Relaxed point defects in RbKSn2 (I41/acd)

Each is one defect in a periodic cell, named by the atoms that it adds and removes. Nearby atoms may have rearranged, and its site needn't be the most stable one. Unless it was free, the lattice is the bulk crystal's, which may come from another functional.

Sn in place of one K atom (K15Rb16Sn33, charge -1, atomic moments summing to 0.9 μB), relaxed in r2SCAN+rVV10:
64
Lattice="-11.5855 0 0 0 -11.5855 0 0 0 18.7238" pbc="T T T"
Rb -2.822 -10.39 0.018
Rb -8.484 -6.86 0.171
Sn -6.488 -10.082 1.279
Sn -4.989 -7.538 1.261
Sn -10.75 -4.216 1.347
Sn -0.702 -1.686 1.258
K -4.739 -1.778 2.247
K -10.085 -10.137 2.313
K -1.448 -7.312 2.385
Sn -7.948 -3.55 2.695
Sn -1.311 -3.723 3.342
Sn -4.461 -9.565 3.355
Sn -6.999 -8.036 3.362
Sn -10.432 -2.086 3.557
Rb -4.46 -5.592 4.39
Rb -7.434 -0.052 4.648
Rb -1.72 -0.079 4.649
Rb -9.925 -5.91 4.693
Sn -10.36 -9.489 5.978
Sn -1.33 -7.964 5.98
Sn -7.193 -3.617 5.969
Sn -4.605 -2.166 5.999
K -1.534 -4.391 6.934
K -4.403 -10.131 6.99
K -7.212 -7.257 7.004
K -10.214 -1.473 7.115
Sn -0.8 -10 8.055
Sn -10.875 -7.455 8.075
Sn -5.101 -4.188 8.091
Sn -6.584 -1.618 8.114
Rb -2.913 -7.056 9.346
Rb -8.711 -4.541 9.333
Rb -2.912 -1.294 9.33
Rb -8.691 -10.3 9.37
Sn -0.723 -4.143 10.623
Sn -5.043 -9.97 10.656
Sn -6.536 -7.404 10.67
Sn -10.805 -1.597 10.676
K -1.418 -10.116 11.682
K -10.136 -7.254 11.726
K -4.338 -4.323 11.68
K -7.192 -1.473 11.7
Sn -4.493 -7.936 12.737
Sn -10.295 -3.636 12.746
Sn -1.274 -2.138 12.724
Sn -7.043 -9.43 12.764
Rb -9.906 -11.574 14.045
Rb -4.114 -11.547 14.029
Rb -1.572 -5.795 14.031
Rb -7.353 -5.772 14.061
Sn -4.429 -3.637 15.234
Sn -1.181 -9.392 15.342
Sn -6.99 -2.151 15.283
Sn -10.201 -7.906 15.38
K -1.361 -1.45 16.331
K -7.145 -10.1 16.421
K -4.289 -7.269 16.383
K -10.044 -4.319 16.407
Sn -4.922 -1.599 17.316
Sn -10.745 -9.939 17.441
Sn -6.404 -4.125 17.424
Sn -0.651 -7.383 17.462
Rb -2.862 -4.553 18.685
Rb -8.588 -1.305 18.693

Sn in place of one K atom (K15Rb16Sn33, charge -3), relaxed in r2SCAN+rVV10:
64
Lattice="-11.5855 0 0 0 -11.5855 0 0 0 18.7238" pbc="T T T"
Rb -2.8 -10.386 0.014
Rb -8.446 -6.73 0.315
Sn -5.008 -7.612 1.233
Sn -6.484 -10.193 1.287
Sn -10.8 -4.195 1.303
Sn -0.829 -1.667 1.295
K -4.79 -1.862 2.227
K -10.101 -10.2 2.336
K -1.485 -7.272 2.372
Sn -8.043 -3.466 2.68
Sn -4.448 -9.632 3.33
Sn -1.389 -3.734 3.33
Sn -6.996 -8.148 3.363
Sn -10.455 -2.027 3.562
Rb -4.631 -5.509 4.244
Rb -9.926 -5.869 4.634
Rb -7.46 -0.146 4.623
Rb -1.725 -0.138 4.66
Sn -10.329 -9.505 5.996
Sn -1.305 -7.996 5.963
Sn -7.255 -3.647 5.953
Sn -4.649 -2.208 6.011
K -1.605 -4.406 6.858
K -4.432 -10.184 6.95
K -7.218 -7.232 6.976
K -10.225 -1.501 7.099
Sn -0.795 -10.025 8.048
Sn -10.884 -7.459 8.087
Sn -6.605 -1.656 8.147
Sn -5.113 -4.2 8.153
Rb -8.656 -10.296 9.349
Rb -2.905 -7.045 9.312
Rb -8.71 -4.548 9.311
Rb -2.906 -1.307 9.317
Sn -0.697 -4.107 10.622
Sn -5.012 -9.949 10.661
Sn -6.522 -7.387 10.668
Sn -10.759 -1.562 10.699
K -1.388 -10.106 11.667
K -10.107 -7.242 11.739
K -4.291 -4.305 11.676
K -7.144 -1.465 11.699
Sn -4.469 -7.886 12.73
Sn -1.244 -2.114 12.739
Sn -7.011 -9.424 12.772
Sn -10.262 -3.609 12.753
Rb -4.072 -11.512 14.039
Rb -1.544 -5.745 14.04
Rb -9.876 -11.539 14.069
Rb -7.331 -5.735 14.064
Sn -4.415 -3.609 15.193
Sn -1.147 -9.362 15.322
Sn -6.968 -2.116 15.263
Sn -10.169 -7.86 15.399
K -4.267 -7.224 16.384
K -10.007 -4.309 16.444
K -1.336 -1.427 16.382
K -7.129 -10.047 16.483
Sn -4.895 -1.572 17.295
Sn -0.635 -7.31 17.448
Sn -6.386 -4.085 17.412
Sn -10.747 -9.877 17.464
Rb -2.841 -4.54 18.669
Rb -8.666 -1.297 18.65

Sn in place of one K atom (K15Rb16Sn33, charge -2, atomic moments summing to 0.5 μB), relaxed in r2SCAN+rVV10:
64
Lattice="-11.5855 0 0 0 -11.5855 0 0 0 18.7238" pbc="T T T"
Rb -2.799 -10.39 0.019
Rb -8.449 -6.754 0.296
Sn -5.009 -7.611 1.228
Sn -6.486 -10.184 1.286
Sn -0.775 -1.683 1.281
Sn -10.776 -4.216 1.365
K -4.77 -1.83 2.238
K -10.09 -10.175 2.326
K -1.495 -7.277 2.386
Sn -7.997 -3.467 2.729
Sn -4.454 -9.625 3.332
Sn -1.394 -3.721 3.327
Sn -6.995 -8.132 3.357
Sn -10.463 -2.023 3.559
Rb -4.605 -5.529 4.259
Rb -9.923 -5.898 4.641
Rb -7.456 -0.1 4.634
Rb -1.721 -0.108 4.649
Sn -10.341 -9.501 5.991
Sn -1.314 -7.988 5.969
Sn -7.221 -3.622 5.972
Sn -4.621 -2.186 6.004
K -1.584 -4.409 6.854
K -4.41 -10.147 6.951
K -7.218 -7.261 6.969
K -10.236 -1.49 7.096
Sn -0.793 -10.011 8.057
Sn -10.876 -7.453 8.078
Sn -5.115 -4.209 8.093
Sn -6.59 -1.628 8.125
Rb -2.899 -7.045 9.324
Rb -8.716 -4.542 9.319
Rb -2.913 -1.302 9.313
Rb -8.672 -10.299 9.356
Sn -0.708 -4.115 10.618
Sn -5.015 -9.956 10.657
Sn -6.523 -7.397 10.659
Sn -10.779 -1.576 10.683
K -1.398 -10.108 11.675
K -10.108 -7.241 11.729
K -4.311 -4.312 11.66
K -7.162 -1.464 11.698
Sn -4.473 -7.904 12.728
Sn -10.276 -3.62 12.748
Sn -1.251 -2.113 12.731
Sn -7.013 -9.417 12.771
Rb -4.082 -11.509 14.041
Rb -1.555 -5.763 14.037
Rb -9.883 -11.542 14.056
Rb -7.337 -5.747 14.062
Sn -4.422 -3.603 15.205
Sn -1.159 -9.361 15.333
Sn -6.986 -2.116 15.273
Sn -10.178 -7.869 15.389
K -4.267 -7.236 16.386
K -10.034 -4.312 16.447
K -1.342 -1.42 16.366
K -7.132 -10.045 16.479
Sn -4.918 -1.571 17.303
Sn -10.734 -9.894 17.448
Sn -6.39 -4.095 17.403
Sn -0.635 -7.34 17.46
Rb -2.854 -4.547 18.671
Rb -8.644 -1.311 18.679

One Sn vacancy (K32Rb32Sn63, charge +2), relaxed in r2SCAN+rVV10:
127
Lattice="-11.5855 -11.5855 0 11.5855 -11.5855 0 0 0 18.7238" pbc="T T T"
Rb -2.903 -16.105 0.008
Rb 2.889 -12.851 0.017
Rb 8.564 -10.368 0.017
Rb -2.891 -10.303 0.013
Rb 2.884 -7.058 0.009
Rb -2.903 -4.523 0.014
Rb -8.613 -12.895 0.054
Sn -0.682 -1.537 1.227
Sn 0.718 -15.789 1.288
Sn -0.757 -13.21 1.287
Sn 5.031 -9.954 1.302
Sn -6.597 -9.941 1.26
Sn -5.063 -7.4 1.273
Sn 6.537 -7.398 1.314
Sn 0.764 -4.137 1.264
K 1.424 -10.121 2.343
K -1.431 -7.245 2.323
K -1.495 -18.814 2.419
K -7.199 -15.927 2.357
K 4.355 -15.881 2.35
K -4.365 -13.05 2.352
K 7.219 -13.058 2.358
K 1.441 -21.672 2.499
Sn -4.56 -9.444 3.35
Sn -1.279 -3.56 3.311
Sn -1.296 -15.222 3.384
Sn 1.275 -13.754 3.359
Sn 7.062 -9.432 3.394
Sn -7.087 -7.91 3.366
Sn 4.505 -7.936 3.387
Sn 1.305 -2.129 3.367
Rb -4.177 -17.379 4.704
Rb 1.619 -17.369 4.695
Rb -7.403 -11.581 4.695
Rb -1.62 -11.583 4.683
Rb 4.168 -11.585 4.682
Rb 9.955 -11.576 4.688
Rb -4.167 -5.788 4.668
Rb 1.617 -5.782 4.677
Sn 1.29 -21.02 6.006
Sn -1.279 -19.537 5.98
Sn -7.081 -15.222 5.982
Sn 4.515 -15.222 5.979
Sn -4.513 -13.74 5.983
Sn 7.078 -13.736 5.98
Sn 1.293 -9.437 5.992
Sn -1.263 -7.942 5.984
K -1.434 -15.913 7.016
K 1.439 -13.058 7.014
K -4.365 -10.119 7.031
K 7.222 -10.127 7.038
K -7.224 -7.258 7.025
K 4.374 -7.254 7.022
K -1.43 -4.313 7.016
K 1.432 -1.463 7.025
Sn -0.743 -21.56 8.065
Sn 0.737 -18.989 8.067
Sn -5.049 -15.769 8.06
Sn 6.541 -15.764 8.065
Sn -6.534 -13.205 8.073
Sn 5.056 -13.199 8.066
Sn -0.735 -9.969 8.082
Sn 0.759 -7.408 8.081
Rb -2.875 -18.652 9.373
Rb 2.909 -16.099 9.353
Rb 8.691 -12.875 9.356
Rb -2.896 -12.849 9.358
Rb -8.677 -10.32 9.358
Rb 2.92 -10.31 9.385
Rb -2.902 -7.068 9.37
Rb 2.911 -4.523 9.37
Sn -0.751 -15.746 10.642
Sn 0.772 -13.219 10.665
Sn -5.059 -9.975 10.694
Sn 6.583 -9.991 10.72
Sn -6.538 -7.406 10.677
Sn 5.14 -7.421 10.747
Sn -0.729 -4.172 10.67
Sn 0.762 -1.616 10.661
K -1.403 -21.748 11.614
K 1.432 -18.833 11.605
K -4.401 -15.89 11.661
K 7.229 -15.917 11.697
K 4.359 -13.073 11.703
K -7.211 -13.045 11.7
K -1.424 -10.103 11.704
K 1.448 -7.26 11.724
Sn -1.268 -13.71 12.734
Sn 1.257 -15.262 12.773
Sn 4.569 -9.453 12.818
Sn -7.106 -9.428 12.761
Sn -4.528 -7.953 12.78
Sn 1.3 -3.641 12.753
Sn -1.258 -2.142 12.755
Sn 7.164 -8.012 12.871
Rb 4.154 -17.38 14.025
Rb -1.758 -17.21 13.977
Rb 7.388 -11.676 14.015
Rb -9.954 -11.595 14.002
Rb -4.145 -11.614 14.015
Rb 1.632 -11.583 14.047
Rb -1.62 -5.797 14.029
Rb 4.172 -5.791 14.056
Sn -1.397 -20.985 15.231
Sn 1.088 -19.478 15.231
Sn 7.042 -15.258 15.346
Sn -4.541 -15.213 15.336
Sn 4.494 -13.751 15.348
Sn -1.286 -9.43 15.342
Sn 1.282 -7.949 15.338
Sn -7.094 -13.716 15.363
K -6.948 -10.129 16.341
K 1.461 -15.831 16.398
K -1.431 -13.018 16.386
K 4.346 -10.15 16.407
K -4.307 -7.223 16.385
K 1.432 -4.346 16.38
K -1.558 -1.624 16.355
K 7.078 -7.24 16.456
Sn 5.033 -15.789 17.428
Sn -6.546 -15.747 17.439
Sn -5.025 -13.204 17.434
Sn 6.507 -13.232 17.445
Sn 0.743 -9.968 17.427
Sn -0.739 -7.402 17.421
Sn -0.613 -19.376 17.472
Rb 2.914 -18.59 18.701

One K vacancy (K31Rb32Sn64, charge -1), relaxed in r2SCAN+rVV10:
127
Lattice="-11.5855 -11.5855 0 11.5855 -11.5855 0 0 0 18.7238" pbc="T T T"
Rb 8.677 -10.355 0.024
Rb 2.887 -7.079 0.001
Rb 2.976 -18.461 0.179
Rb 2.999 -13.041 0.158
Sn 0.662 -15.716 1.283
Sn -0.83 -13.166 1.317
Sn -6.542 -10.07 1.319
Sn 5.019 -10.007 1.306
Sn -5.059 -7.507 1.274
Sn 6.528 -7.457 1.297
Sn 0.715 -4.192 1.295
Sn -0.802 -1.641 1.296
K 1.434 -21.708 2.34
K -1.434 -18.839 2.34
K -7.237 -15.926 2.339
K 6.951 -13.323 2.34
K -4.392 -13.079 2.341
K 1.393 -10.159 2.32
K -1.473 -7.292 2.359
Sn -1.382 -15.231 3.361
Sn 1.181 -13.747 3.409
Sn -4.477 -9.517 3.366
Sn 7.047 -9.489 3.385
Sn -7.028 -8.024 3.397
Sn 4.496 -7.97 3.386
Sn -1.32 -3.669 3.373
Sn 1.23 -2.16 3.386
Rb 1.811 -17.299 4.502
Rb -4.352 -5.688 4.523
Rb -4.185 -17.405 4.685
Rb -7.428 -11.615 4.683
Rb -1.646 -11.594 4.696
Rb 4.134 -11.618 4.682
Rb 9.917 -11.597 4.655
Rb 1.608 -5.802 4.68
Sn -1.25 -19.506 5.947
Sn 1.291 -21.014 5.961
Sn -7.077 -15.242 5.982
Sn 4.504 -15.168 6.011
Sn -4.519 -13.746 5.987
Sn 7.064 -13.698 6.039
Sn 1.258 -9.428 5.976
Sn -1.308 -7.932 5.984
K -1.397 -15.92 6.966
K 1.421 -13.047 7.031
K -4.38 -10.111 7.002
K 7.221 -10.116 7.028
K 4.35 -7.267 7.022
K -7.221 -7.241 7.011
K -1.499 -4.338 6.99
K 1.407 -1.465 7.022
Sn 0.772 -18.969 8.029
Sn -0.74 -21.527 8.053
Sn -5.046 -15.775 8.068
Sn 6.522 -15.752 8.095
Sn -6.546 -13.217 8.074
Sn 5.053 -13.183 8.14
Sn -0.757 -9.957 8.071
Sn 0.735 -7.396 8.063
Rb -2.897 -12.857 9.349
Rb -2.885 -18.645 9.352
Rb 2.894 -16.101 9.368
Rb 8.701 -12.841 9.368
Rb -8.69 -10.312 9.351
Rb 2.89 -10.311 9.365
Rb -2.909 -7.059 9.357
Rb 2.891 -4.523 9.357
Sn -0.754 -15.757 10.651
Sn 0.741 -13.199 10.667
Sn -5.05 -9.98 10.659
Sn 6.543 -9.961 10.663
Sn -6.544 -7.42 10.659
Sn 5.048 -7.404 10.662
Sn -0.742 -4.168 10.651
Sn 0.759 -1.612 10.661
K -1.426 -21.702 11.701
K 1.426 -18.848 11.703
K -4.367 -15.911 11.701
K 7.225 -15.908 11.686
K -7.222 -13.055 11.703
K 4.367 -13.05 11.717
K -1.431 -10.12 11.701
K 1.429 -7.26 11.702
Sn 1.27 -15.232 12.747
Sn -1.289 -13.737 12.746
Sn -4.511 -7.948 12.741
Sn 7.077 -7.931 12.747
Sn 1.287 -3.641 12.744
Sn -1.27 -2.146 12.743
Sn -7.069 -9.445 12.752
Sn 4.521 -9.432 12.752
Rb 4.172 -17.382 14.036
Rb 1.63 -11.596 14.048
Rb 7.432 -11.574 14.037
Rb -1.621 -5.797 14.039
Rb 4.165 -5.799 14.047
Rb -1.622 -17.378 14.054
Rb -9.955 -11.573 14.053
Rb -4.17 -11.587 14.056
Sn -1.253 -21.014 15.349
Sn -4.53 -15.237 15.331
Sn 7.09 -15.222 15.263
Sn 4.52 -13.752 15.307
Sn -7.087 -13.736 15.335
Sn -1.268 -9.445 15.331
Sn 1.292 -7.952 15.343
Sn 1.305 -19.501 15.376
K 1.448 -15.91 16.394
K -1.422 -13.069 16.403
K 4.351 -10.186 16.413
K -7.232 -10.084 16.437
K -4.36 -7.266 16.375
K 7.223 -7.28 16.384
K 1.422 -4.338 16.383
K -1.427 -1.467 16.378
Sn -0.739 -18.981 17.444
Sn -6.554 -15.766 17.42
Sn 5.105 -15.77 17.39
Sn -5.059 -13.208 17.419
Sn 6.574 -13.21 17.366
Sn 0.758 -9.995 17.419
Sn -0.738 -7.428 17.428
Sn 0.768 -21.523 17.455
Rb -2.928 -16.117 18.721
Rb -8.718 -12.875 18.72
Rb -2.905 -10.332 18.708
Rb -2.931 -4.555 18.721
